Relaxed structures: amorphous SiO2/HfO2 with an oxide layer of 75% Pa and 25% Sc

Each slab has the added oxide between SiO2 below and HfO2 above. Learned potentials melted, quenched and relaxed it. DFT then relaxed only its middle, for up to 12 steps.

A slab (Hf24O114Pa6Sc2Si24), relaxed in r2SCAN:
170
Lattice="10.5 0 0 0 10.5 0 0 0 30" pbc="T T F"
O 9.98 6.447 5.381
O 8.835 9.25 5.402
O 1.002 4.284 5.727
O 8.344 1.584 5.809
Si 9.176 7.733 6.02
O 3.7 4.014 6.145
O 8.813 4.104 6.123
O 4.013 0.08 6.183
O 2.123 1.965 6.248
Si 10.143 5.045 6.222
O 7.734 7.048 6.212
O 5.351 8.254 6.176
Si 8.335 0.041 6.331
O 6.27 3.27 6.393
Si 7.845 2.907 6.644
Si 2.203 3.553 6.553
O 1.362 9.98 6.607
O 6.756 10.362 6.67
Si 2.582 0.539 6.835
O 5.545 5.747 6.763
Si 5.262 9.753 6.799
Si 6.294 7.138 6.893
Si 5.084 4.227 6.961
O 10.095 8.07 7.316
O 9.394 0.018 7.586
Si 0.196 9.522 7.672
O 10.331 5.324 7.824
O 1.98 3.914 8.141
O 7.871 2.614 8.259
O 2.798 0.661 8.435
O 6.611 7.559 8.44
O 4.989 9.603 8.386
O 4.756 4.007 8.531
Si 0.583 4.335 8.871
O 10.26 2.956 9.043
O 0.914 9.46 9.121
Si 8.803 2.564 9.545
Si 2.043 0.007 9.748
Si 6.908 7.876 10.006
O 7.952 9.132 9.991
Si 4.927 9.821 9.957
Si 4.475 4.321 10.091
O 8.724 1.099 10.167
O 6.053 0.461 10.311
O 0.844 5.062 10.252
O 3.46 5.611 10.301
O 3.406 9.916 10.514
O 8.319 3.652 10.615
Si 7.622 0.058 10.663
O 5.514 8.472 10.678
O 1.298 0.849 10.874
O 3.747 3.105 10.895
O 5.883 4.529 10.879
Si 2.052 5.638 11.14
O 7.432 6.833 11.102
Si 7.112 3.815 11.663
O 1.492 7.039 11.7
O 7.756 0.015 12.281
O 6.72 2.414 12.336
O 2.228 4.632 12.427
Si 3.284 3.291 12.456
O 0.406 9.172 12.792
Hf 1.313 0.508 12.874
O 7.728 4.674 12.886
O 4.047 7.119 12.943
O 2.659 1.992 13.044
Si 0.642 7.619 12.964
Si 6.87 1.052 13.172
O 5.388 0.443 13.315
Pa 7.57 6.676 13.283
O 9.705 6.888 13.32
O 4.363 3.988 13.44
Pa 4.556 9.053 13.734
O 2.774 9.911 13.79
O 0.229 1.496 14.148
O 6.891 8.558 14.134
O 1.396 7.069 14.345
Pa 3.527 5.708 14.423
O 5.849 5.948 14.43
O 7.61 1.19 14.619
O 2.053 4.214 15.361
O 3.714 7.741 15.413
Sc 0.639 2.619 15.611
O 8.077 6.563 15.583
O 5.367 9.684 15.81
Pa 10.465 6.703 16.01
Si 7.792 1.887 16.08
O 7.2 3.412 16.106
O 9.393 8.694 16.058
O 9.947 4.769 16.154
Hf 6.437 5.277 16.259
Pa 7.39 8.927 16.291
O 4.442 4.885 16.407
O 9.331 2.131 16.565
O 2.152 2.008 16.928
O 5.907 7.32 16.986
O 7.112 0.767 17.082
O 1.853 6.236 17.065
Hf 4.193 8.688 17.113
Hf 2.741 4.058 17.287
Sc 9.037 3.852 17.745
O 2.831 9.772 18.136
O 7.146 5.285 18.187
O 0.752 3.678 18.263
O 0.007 7.286 18.352
O 4.05 2.757 18.503
O 7.903 7.882 18.46
O 5.598 9.555 18.47
Hf 2.587 1.185 18.73
O 7.487 2.73 18.739
O 9.672 9.751 18.699
O 4.08 7.478 18.8
Hf 6.211 1.082 19.029
O 3.189 5.108 19.034
Hf 1.976 6.801 19.144
Hf 6.127 6.958 19.068
Si 9.37 8.192 19.078
O 9.182 4.718 19.635
O 0.894 0.907 19.765
O 4.237 0.621 19.925
O 7.623 0.323 20.084
Hf 0.477 3.867 20.243
Hf 7.391 4.056 20.213
Hf 4.142 9.134 20.238
Hf 4.135 3.859 20.264
O 5.735 5.277 20.256
O 1.116 5.681 20.396
Pa 9.644 0.202 20.554
O 5.831 2.663 20.707
O 2.356 2.903 20.703
O 2.408 8.162 20.657
O 9.398 8.243 20.686
O 9.372 2.477 20.817
O 5.761 8.041 20.756
O 0.55 4.05 22.414
O 4.049 4.048 22.417
O 7.553 4.053 22.419
O 0.555 9.299 22.426
O 4.064 9.302 22.425
O 7.559 9.304 22.429
O 0.555 1.525 22.608
O 4.055 1.526 22.614
O 7.555 1.53 22.621
O 0.555 6.778 22.612
O 4.055 6.779 22.612
O 7.555 6.78 22.619
Hf 2.304 2.644 22.899
Hf 5.804 2.644 22.905
Hf 9.306 2.645 22.902
Hf 2.306 7.895 22.907
Hf 5.807 7.896 22.911
Hf 9.307 7.898 22.912
Hf 0.557 0.062 24.004
Hf 4.056 0.06 24.006
Hf 7.557 0.062 24.01
Hf 0.553 5.308 23.997
Hf 4.051 5.309 23.998
Hf 7.553 5.309 24.003
O 2.303 1.212 24.43
O 5.803 1.212 24.435
O 9.31 1.213 24.432
O 2.302 4.019 24.367
O 5.802 4.019 24.372
O 9.304 4.02 24.371
O 2.304 6.458 24.428
O 5.801 6.458 24.434
O 9.306 6.459 24.432
O 2.309 9.27 24.376
O 5.807 9.272 24.381
O 9.307 9.271 24.384

A slab (Hf24O114Pa6Sc2Si24), relaxed in r2SCAN:
170
Lattice="10.5 0 0 0 10.5 0 0 0 30" pbc="T T F"
O 6.786 10.088 5.459
O 1.712 0.873 5.587
O 9.535 0.22 5.664
O 4.285 0.281 5.652
O 4.627 8.132 5.718
O 7.779 2.079 6.018
O 3.583 2.873 6.011
O 4.343 5.45 5.965
O 2.183 6.984 6.033
Si 5.308 9.598 6.069
Si 8.001 0.454 6.197
Si 3.167 1.306 6.219
O 9.868 6.897 6.343
Si 0.483 0.132 6.399
Si 3.774 6.914 6.429
O 8.024 4.979 6.609
O 0.832 9.074 6.672
Si 4.42 4.039 6.793
Si 0.841 7.464 6.821
Si 7.532 3.424 6.942
O 5.934 3.531 7
Si 8.569 6.41 7.232
O 7.524 7.674 7.474
O 5.565 9.463 7.666
O 7.997 10.326 7.726
O 0.487 0.898 7.845
O 3.092 1.121 7.825
O 3.866 6.94 8.074
Si 7.041 9.083 8.228
O 8.294 2.97 8.293
O 3.903 4.361 8.307
O 1.005 6.893 8.345
O 9.058 6.115 8.743
Si 1.804 0.98 8.79
Si 3.947 5.738 9.181
Si 10.21 7.069 9.4
O 10.395 8.715 9.427
O 1.65 2.233 9.811
Si 8.824 3.262 9.791
O 7.149 8.852 9.775
O 1.998 10.219 9.794
O 10.244 4.124 10.005
O 5.253 5.981 10.121
O 2.701 5.559 10.214
O 9.532 1.949 10.528
Si 1.107 9.095 10.493
O 7.608 3.884 10.646
Si 0.451 2.804 10.723
O 9.845 6.961 11.007
O 2.097 7.893 10.99
Si 6.817 9.181 11.31
O 6.263 0.205 11.368
Si 2.47 6.416 11.575
Si 5.392 6.418 11.691
O 5.858 7.963 11.786
O 0.251 9.399 11.843
O 4.155 1.992 11.966
Si 9.628 8.23 12.062
O 8.206 8.977 12.104
Si 7.316 3.987 12.243
Si 5.566 1.339 12.346
O 0.939 2.998 12.267
O 3.902 6.42 12.367
O 6.35 5.322 12.455
O 1.386 5.745 12.569
O 6.619 2.573 12.68
O 8.729 4.254 13.046
Sc 2.702 2.204 13.303
O 9.838 7.486 13.459
O 5.191 0.337 13.593
Pa 0.188 4.562 13.911
O 1.757 0.727 14.074
O 2.011 3.75 14.604
O 6.101 8.09 14.573
O 3.134 9.148 15.05
O 4.156 2.276 15.12
Si 9.928 7.523 15.073
O 0.793 6.632 15.295
Pa 5.14 9.862 15.373
O 7.02 0.207 15.489
O 8.666 6.644 15.525
O 10.001 9.066 15.621
O 9.883 3.591 15.696
O 4.352 5.597 15.772
Hf 1.431 10.445 15.779
Pa 6.529 6.696 16.006
O 10.206 1.017 16.189
Pa 2.874 7.13 16.226
Pa 3.438 3.478 16.448
Hf 8.529 10.259 16.611
O 4.727 8.095 16.709
Si 9.68 2.454 16.843
O 2.264 1.412 16.919
O 2.168 5.041 17.02
O 7.378 8.579 17.03
O 6.936 5.056 17.066
O 1.742 8.702 17.059
O 8.181 1.835 17.183
O 0.006 2.783 18.237
O 5.339 2.967 18.432
O 3.049 6.955 18.613
O 5.859 6.903 18.695
O 8.355 10.279 18.71
O 5.813 10.404 18.714
O 2.746 3.305 18.819
O 0.464 10.318 18.751
O 0.57 6.904 18.876
O 8.322 6.858 18.933
Hf 1.711 1.468 19.017
Hf 6.892 1.682 18.993
Sc 1.702 5.21 19.019
O 3.008 10.326 18.968
O 8.014 3.427 19.088
Hf 7.108 5.21 19.087
Hf 1.635 8.65 19.149
Hf 7.033 8.641 19.084
Hf 4.28 3.256 20.238
O 0.215 4.885 20.329
Pa 4.391 6.842 20.29
Hf 4.436 10.427 20.342
Hf 9.551 3.261 20.36
O 5.54 4.921 20.366
Hf 9.692 6.797 20.369
Hf 9.623 10.355 20.362
O 0.281 1.627 20.552
O 5.533 1.657 20.607
O 5.541 8.669 20.556
O 8.193 1.494 20.734
O 2.989 5.125 20.727
O 0.239 8.637 20.665
O 2.981 1.608 20.768
O 2.969 8.538 20.805
O 8.216 8.668 20.789
O 8.266 5.166 20.872
O 4.114 3.348 22.477
O 9.364 3.344 22.473
O 4.114 6.847 22.476
O 9.363 6.843 22.474
O 4.114 10.345 22.476
O 9.363 10.343 22.474
O 1.585 3.344 22.672
O 6.836 3.343 22.671
O 1.586 6.846 22.671
O 6.834 6.843 22.669
O 1.585 10.346 22.672
O 6.834 10.344 22.669
Hf 2.698 1.595 22.96
Hf 7.948 1.594 22.956
Hf 2.698 5.097 22.96
Hf 7.949 5.094 22.956
Hf 2.7 8.596 22.959
Hf 7.948 8.594 22.957
Hf 0.111 3.343 24.06
Hf 5.363 3.344 24.061
Hf 0.111 6.843 24.059
Hf 5.362 6.843 24.06
Hf 0.112 10.343 24.061
Hf 5.362 10.343 24.061
O 4.064 1.597 24.434
O 9.314 1.597 24.431
O 4.064 5.1 24.436
O 9.314 5.095 24.432
O 4.065 8.597 24.435
O 9.314 8.594 24.432
O 1.256 1.593 24.484
O 6.507 1.593 24.482
O 1.255 5.094 24.482
O 6.507 5.093 24.482
O 1.256 8.594 24.484
O 6.507 8.593 24.48

A slab (Hf24O114Pa6Sc2Si24), relaxed in r2SCAN:
170
Lattice="10.5 0 0 0 10.5 0 0 0 29" pbc="T T F"
O 10.209 9.089 5.089
O 7.659 10.104 5.08
O 9.969 1.146 5.177
O 5.818 1.536 5.194
O 5.078 9.391 5.154
O 4.571 6.675 5.271
O 2.568 8.235 5.29
O 1.618 2.688 5.44
O 4.926 4.071 5.641
Si 9.177 10.267 5.61
Si 6.171 0 5.655
O 2.42 5.132 5.681
Si 4.148 8.184 5.744
O 7.561 3.459 5.829
Si 1.2 8.951 5.804
O 1.77 10.483 5.816
Si 0.911 1.338 5.946
Si 6.017 2.934 6.034
Si 4.015 5.354 6.059
Si 1.333 4.062 6.274
O 10.188 4.301 6.281
Si 8.727 3.839 6.918
O 0.701 8.116 7.108
O 9.097 10.41 7.25
O 6.209 0.022 7.285
O 4.386 8.223 7.367
O 0.667 1.459 7.545
O 5.759 2.565 7.604
O 4.184 5.686 7.668
O 1.819 3.884 7.796
O 8.077 5.046 7.779
O 8.884 2.545 7.892
Si 9.695 1.157 8.136
Si 5.887 1.155 8.395
Si 4.749 7.035 8.427
O 6.361 6.863 8.637
Si 0.97 7.788 8.643
O 1.548 6.311 8.651
Si 1.566 4.772 9.09
Si 7.356 5.678 9.101
O 2.063 8.878 9.155
O 4.661 0.967 9.467
O 7.156 0.985 9.453
O 10.192 8.014 9.539
O 0.058 4.372 9.611
O 9.678 0.658 9.692
O 4.12 7.394 9.841
O 6.53 4.596 10.004
O 8.357 6.375 10.144
O 2.622 4.62 10.284
Si 8.199 0.181 10.386
Si 2.999 8.427 10.381
O 8.033 9.072 10.373
Si 9.018 7.773 10.611
Si 4.454 0.562 11.049
O 3.637 9.688 11.082
Si 0.053 3.932 11.156
O 0.994 2.614 11.273
Si 5.998 4.639 11.544
O 2.158 7.591 11.454
O 9.14 3.339 11.697
O 8.542 0.631 11.915
O 3.451 1.534 11.922
O 5.348 3.196 11.886
O 4.917 5.775 11.862
O 5.781 0.37 11.954
O 0.527 5.177 12.059
Pa 2.785 5.687 12.146
O 9.547 7.619 12.11
Pa 0.214 0.971 12.265
O 7.218 4.789 12.6
Si 4.138 2.695 12.862
Si 8.39 3.816 13.07
O 3.083 3.857 13.173
O 0.702 9.885 13.426
Sc 10.135 6.441 13.554
O 7.848 2.547 13.915
O 1.782 6.457 13.937
Pa 6.531 0.662 13.99
O 10.487 2.015 13.977
O 9.41 4.525 14.12
O 4.791 2.109 14.232
O 7.849 9.506 14.193
O 7.886 6.727 14.278
O 4.86 6.11 14.973
Si 8.198 8.146 14.962
O 9.833 8.03 15.139
O 4.95 10.199 15.076
O 2.179 0.692 15.528
Hf 3.032 6.328 15.576
Pa 0.693 9.704 15.624
Sc 6.643 5.954 15.699
Pa 9.303 2.723 15.822
O 7.089 1.21 16.003
O 2.318 4.592 15.998
O 2.156 8.153 16.059
O 9.732 0.756 16.217
O 7.745 4.196 16.308
O 7.337 8.004 16.348
Pa 3.978 0.883 16.488
O 0.33 3.295 17.512
O 3.451 6.396 17.655
O 0.405 9.175 17.723
O 3.268 2.537 17.753
O 6.135 6.05 17.841
O 5.46 10.299 17.763
Hf 2.104 4.385 17.917
O 3.056 9.851 17.921
O 5.946 2.727 18.036
O 8.608 6.087 18.037
O 0.963 6.197 18.041
Hf 7.114 0.939 18.063
O 8.534 2.419 18.207
Hf 2.14 7.986 18.215
Hf 7.393 4.327 18.397
Hf 7.518 7.776 18.384
O 8.255 9.815 18.477
Hf 10.162 2.798 19.43
O 3.564 4.513 19.442
Hf 4.715 6.225 19.38
Hf 4.565 2.718 19.517
Hf 10.064 6.104 19.474
Hf 10.027 9.553 19.489
Hf 4.482 9.864 19.534
O 3.583 7.956 19.676
O 0.311 0.917 19.81
O 8.873 4.368 19.797
O 8.926 7.809 19.816
O 6.105 7.93 19.799
O 6.215 0.91 19.946
O 3.591 1.032 19.935
O 0.936 4.343 19.886
O 0.915 8.008 19.94
O 6.072 4.506 19.956
O 4.962 2.691 21.592
O 10.211 2.689 21.588
O 4.965 6.189 21.591
O 10.216 6.192 21.591
O 4.964 9.692 21.593
O 10.214 9.693 21.591
O 2.239 2.691 21.79
O 7.49 2.689 21.788
O 2.243 6.189 21.789
O 7.492 6.19 21.786
O 2.242 9.691 21.789
O 7.491 9.69 21.795
Hf 1.129 0.939 22.074
Hf 6.379 0.94 22.078
Hf 1.129 4.44 22.075
Hf 6.378 4.44 22.075
Hf 1.131 7.94 22.075
Hf 6.38 7.939 22.076
Hf 3.714 2.69 23.179
Hf 8.966 2.689 23.175
Hf 3.717 6.188 23.178
Hf 8.965 6.189 23.176
Hf 3.716 9.69 23.178
Hf 8.969 9.689 23.179
O 10.264 0.941 23.548
O 5.012 4.439 23.548
O 10.261 4.439 23.546
O 5.013 7.938 23.549
O 10.263 7.941 23.547
O 2.571 0.94 23.601
O 5.012 0.941 23.55
O 7.822 0.942 23.603
O 2.57 4.44 23.604
O 7.82 4.44 23.599
O 2.572 7.941 23.6
O 7.822 7.937 23.602

A slab (Hf24O114Pa6Sc2Si24), relaxed in r2SCAN:
170
Lattice="10.5 0 0 0 10.5 0 0 0 30" pbc="T T F"
O 7.376 3.233 5.194
O 6.539 0.26 5.602
Si 7.037 1.801 5.979
O 9.09 5.178 6.094
O 6.461 5.6 6.148
Si 7.638 4.477 6.235
O 8.537 1.467 6.507
O 4.227 7.091 6.608
O 10.352 9.984 6.563
O 5.668 2.308 6.719
O 6.605 8.215 6.666
O 0.634 2.072 6.787
O 10.481 7.232 6.822
Si 6.073 9.755 6.818
Si 5.798 6.813 6.977
O 4.453 9.65 6.955
Si 9.944 0.983 7.093
O 2.06 8.692 7.089
O 3.15 3.108 7.184
O 0.946 4.693 7.196
Si 10.15 5.696 7.219
Si 0.469 8.68 7.339
Si 3.575 8.362 7.425
Si 1.544 3.213 7.525
O 7.687 3.846 7.733
Si 4.573 2.698 7.845
O 6.627 10.364 8.234
O 5.784 6.479 8.584
O 9.738 0.863 8.694
O 9.519 5.755 8.713
O 4.537 1.378 8.8
O 5.279 3.87 8.759
O 0.088 8.867 8.921
O 3.736 7.984 9.014
O 1.504 2.949 9.113
Si 6.876 3.673 9.117
Si 5.978 0.838 9.366
O 6.958 2.119 9.637
Si 4.75 6.985 9.719
Si 10.059 10.17 9.746
Si 8.759 5.671 10.14
O 7.466 4.67 10.192
O 3.814 5.785 10.213
O 8.122 7.126 10.4
O 8.676 9.703 10.402
Si 1.723 2.78 10.73
O 5.808 10.463 10.721
O 2.582 1.402 10.868
O 0.492 0.037 11.004
O 5.396 7.794 10.953
O 9.665 5.128 11.335
Si 8.562 8.375 11.308
O 2.662 3.903 11.446
Si 3.109 5.417 11.608
O 2.625 9.176 11.641
Si 1.969 0.147 11.683
O 0.39 2.803 11.685
Si 5.884 9.175 11.697
O 1.8 6.422 11.896
O 9.964 7.953 11.982
O 7.354 8.8 12.288
O 4.245 5.824 12.711
Si 0.47 6.977 12.765
O 4.951 9.324 12.985
Pa 9.534 3.759 13.096
O 2.128 0.623 13.244
Pa 3.301 8.023 13.342
O 7.629 4.311 13.559
O 10.268 5.84 13.664
O 1.178 7.911 13.912
O 9.667 1.722 14.225
Pa 5.917 5.619 14.418
O 2.342 5.661 14.535
Si 2.959 0.584 14.627
O 4.499 1.144 14.607
O 7.407 6.985 14.623
O 7.209 1.283 14.937
O 4.514 7.279 14.883
O 3.095 9.508 15.034
Si 8.758 0.894 15.293
O 10.314 4.013 15.284
O 8.812 9.764 15.423
Si 5.794 0.82 15.579
O 5.157 4.277 15.62
O 2.123 1.407 15.728
Pa 0.954 5.92 15.787
O 5.922 9.715 15.965
Hf 0.64 2.545 16.33
Pa 7.8 8.15 16.409
O 9.372 1.425 16.741
O 2.086 3.933 16.654
O 9.507 6.772 16.747
O 5.526 1.681 16.915
O 6.016 7.078 16.931
Pa 4.083 8.572 16.926
Sc 4.002 3.424 17.046
O 2.462 6.98 17.002
O 2.764 9.949 17.699
O 0.661 2.348 18.396
O 4.214 4.751 18.566
O 7.859 7.788 18.558
O 5.044 9.752 18.572
O 7.696 10.374 18.631
O 3.949 2.087 18.718
O 7.607 2.386 18.733
O 0.608 5.129 18.653
O 7.7 5.187 18.802
O 0.626 7.605 18.832
Hf 5.967 1.149 18.934
O 4.154 7.392 18.855
O 0.448 10.389 18.89
Hf 2.19 0.99 19.005
Hf 9.296 1.179 18.961
Sc 5.971 6.316 19.037
Hf 9.419 6.43 19.034
Hf 2.303 6.476 19.089
Hf 0.629 3.795 20.227
Hf 7.598 3.783 20.241
Hf 4.084 3.642 20.292
Hf 4.331 8.894 20.333
Hf 0.596 8.971 20.31
Hf 7.666 9.071 20.266
O 5.821 2.589 20.415
O 9.457 2.649 20.375
O 2.248 2.599 20.453
O 6.044 7.809 20.486
O 2.417 7.91 20.535
O 9.349 7.868 20.554
O 2.554 10.406 20.624
O 2.42 5.143 20.668
O 5.844 5.084 20.7
O 9.456 5.167 20.711
O 5.943 10.427 20.749
O 9.286 10.448 20.73
O 0.662 4.021 22.387
O 4.156 4.021 22.386
O 7.659 4.026 22.381
O 0.656 9.272 22.384
O 4.165 9.273 22.382
O 7.655 9.274 22.384
O 0.658 1.297 22.584
O 4.161 1.297 22.577
O 7.659 1.302 22.568
O 0.661 6.546 22.579
O 4.159 6.549 22.575
O 7.658 6.549 22.577
Hf 2.408 0.184 22.867
Hf 5.911 0.181 22.866
Hf 9.406 0.184 22.868
Hf 2.409 5.432 22.872
Hf 5.908 5.433 22.867
Hf 9.408 5.435 22.867
Hf 0.659 2.77 23.971
Hf 4.161 2.766 23.969
Hf 7.659 2.768 23.963
Hf 0.659 8.018 23.967
Hf 4.16 8.018 23.967
Hf 7.658 8.018 23.968
O 2.408 4.06 24.345
O 5.907 4.059 24.337
O 9.407 4.062 24.338
O 2.409 9.311 24.336
O 5.908 9.31 24.342
O 9.404 9.311 24.339
O 2.41 1.619 24.395
O 5.913 1.617 24.392
O 9.404 1.62 24.394
O 2.41 6.87 24.395
O 5.907 6.868 24.394
O 9.409 6.87 24.393

A slab (Hf24O114Pa6Sc2Si24), relaxed in r2SCAN:
170
Lattice="10.5 0 0 0 10.5 0 0 0 30" pbc="T T F"
O 6.931 1.698 5.369
O 6.355 4.455 5.599
O 7.755 9.486 5.593
O 8.863 3.273 5.718
O 6.727 7.056 5.868
Si 7.271 3.165 6.013
O 9.401 7.14 5.956
Si 6.895 0.259 6.171
O 0.881 2.665 6.206
O 5.298 10.439 6.173
O 4.234 6.1 6.283
Si 8.002 7.991 6.255
Si 5.842 5.8 6.414
O 1.516 6.285 6.422
O 3.029 1.208 6.791
O 3.01 3.944 6.813
Si 10.006 3.238 6.855
Si 2.876 5.554 7.007
Si 10.464 6.344 6.962
Si 2.219 2.569 7.125
O 10.113 4.796 7.301
Si 4.367 0.51 7.376
O 7.133 3.147 7.626
O 7.339 0.576 7.729
O 8.03 8.326 7.839
O 6.109 5.636 8.001
O 9.803 2.257 8.174
O 5.075 1.674 8.279
O 4.183 9.731 8.338
O 10.271 7.116 8.386
Si 6.678 1.872 8.496
O 2.779 5.827 8.607
O 1.797 2.549 8.705
Si 8.895 7.682 9.044
Si 0.458 1.869 9.266
Si 6.386 6.305 9.428
O 0.264 0.247 9.473
O 5.564 7.708 9.543
O 7.975 6.486 9.621
Si 4.361 8.818 9.697
O 6.911 2.269 10.003
O 3.026 7.947 10.047
Si 2.604 6.379 10.095
O 9.142 8.63 10.325
O 6.013 5.211 10.56
O 1.105 6.129 10.619
O 0.342 2.074 10.944
O 4.667 9.809 10.92
Si 10.196 0.513 10.998
O 8.633 0.803 11.132
O 3.471 5.456 11.12
Si 7.382 1.755 11.431
O 9.584 4.849 11.703
Si 4.976 5.238 11.778
Si 9.402 8.615 11.948
Si 0.286 5.915 11.989
O 10.476 9.879 12.099
O 6.348 0.838 12.174
O 7.726 3.05 12.364
O 10.199 7.328 12.42
Si 5.028 10.417 12.391
O 4.987 6.643 12.649
Si 8.439 4.501 12.803
O 4.889 4.1 12.88
O 8.101 8.686 12.875
O 3.931 0.898 12.989
O 7.472 5.725 13.143
O 2.554 3.449 13.305
O 1.125 5.398 13.252
O 5.416 9.228 13.422
Pa 0.77 2.821 13.983
Pa 3.191 5.776 14
Pa 6.538 7.561 14
O 2.636 7.809 13.956
O 9.181 3.941 14.142
O 9.87 1.301 14.325
Hf 4.106 2.387 14.341
Sc 7.999 2.266 14.607
O 6.045 2.156 14.737
O 7.63 0.179 15.012
O 2.159 1.547 14.953
O 5.106 6.494 15.331
O 3.766 4.223 15.436
O 0.446 8.384 15.437
Si 2.036 8.039 15.486
O 7.904 7.499 15.706
Pa 9.432 9.929 15.752
O 0.835 3.714 15.928
O 2.398 6.486 15.964
O 4.268 1.481 16.264
O 2.815 9.179 16.351
Hf 6.263 0.924 16.511
O 7.92 2.422 16.556
O 0.447 0.315 16.725
Hf 2.489 0.648 16.794
O 5.48 9.593 16.762
Hf 4.429 5.352 16.966
Hf 7.837 6.354 17.341
O 8.061 10.166 17.428
O 9.163 4.779 17.515
O 6.343 4.864 17.48
Pa 0.72 3.883 17.959
O 4.103 6.955 18.083
O 1.976 2.12 18.235
O 2.741 4.803 18.157
Hf 4.523 8.943 18.293
O 6.262 1.955 18.379
Hf 7.793 3.354 18.401
O 9.187 7.363 18.474
O 6.575 7.527 18.465
O 3.427 0.137 18.689
O 9.634 2.418 18.674
O 2.111 8.345 18.863
Hf 7.909 9.072 19.112
O 10.002 9.687 19.151
O 5.938 9.837 19.477
O 7.821 5.218 19.715
O 0.632 5.282 19.673
Si 0.908 9.045 19.68
Pa 2.858 6.349 19.863
Hf 2.641 1.43 20.088
Hf 9.815 1.098 20.202
Hf 6.254 1.176 20.235
O 4.479 5.212 20.211
Hf 9.448 6.311 20.196
Sc 6.118 6.418 20.238
O 8.065 0.085 20.46
O 7.813 2.558 20.512
O 1.278 10.429 20.474
O 4.396 7.777 20.569
O 4.431 2.136 20.651
O 0.922 2.474 20.669
O 7.929 7.697 20.737
O 0.609 7.782 20.687
O 2.648 1.297 22.316
O 6.151 1.298 22.315
O 9.646 1.292 22.313
O 2.643 6.546 22.313
O 6.149 6.548 22.311
O 9.652 6.541 22.311
O 2.649 3.823 22.504
O 6.148 3.824 22.502
O 9.648 3.817 22.507
O 2.649 9.072 22.505
O 6.148 9.074 22.502
O 9.65 9.069 22.504
Hf 0.899 2.704 22.796
Hf 4.398 2.707 22.797
Hf 7.897 2.704 22.797
Hf 0.898 7.952 22.797
Hf 4.397 7.958 22.794
Hf 7.897 7.956 22.792
Hf 2.649 0.039 23.897
Hf 6.149 0.041 23.896
Hf 9.648 0.038 23.896
Hf 2.648 5.29 23.895
Hf 6.148 5.291 23.892
Hf 9.649 5.289 23.896
O 0.896 1.329 24.268
O 4.399 1.332 24.267
O 7.899 1.331 24.271
O 0.9 4.139 24.322
O 4.399 4.141 24.322
O 7.895 4.142 24.322
O 0.896 6.58 24.272
O 4.397 6.582 24.263
O 7.898 6.583 24.264
O 0.899 9.389 24.324
O 4.399 9.39 24.323
O 7.897 9.39 24.319
